Relaxed point defects in GdAl3B4O12 (R32)

Each is one defect in a periodic cell, named by the atoms that it adds and removes. Nearby atoms may have rearranged, and its site needn't be the most stable one. Unless it was free, the lattice is the bulk crystal's, which may come from another functional.

One interstitial H atom (Al3B4GdHO12, net moment 8 μB), relaxed in r2SCAN with the lattice free:
21
Lattice="0.0503 -5.444 2.4227 4.686 -2.7652 4.8439 -4.6182 -2.6888 4.8204" pbc="T T T"
Gd 0.064 -5.386 2.74
H -0.005 -1.812 3.116
O -2.866 -2.464 3.475
B -2.032 -3.521 3.644
O 1.92 -3.451 3.571
O -0.674 -3.373 3.791
B 0.042 -5.341 5.642
O 3.592 -6.795 5.915
O 0.773 -6.699 5.903
B 4.169 -5.572 6.024
O -1.322 -5.521 5.971
O -3.748 -5.383 5.973
O 0.739 -4.189 6.041
O 3.465 -4.424 6.249
Al -2.378 -4.615 7.167
Al 0.689 -8.154 7.38
O 2.171 -7.59 8.395
O -0.501 -7.116 8.358
B -1.857 -7.263 8.466
O -2.453 -8.485 8.6
Al 2.123 -9.168 9.694
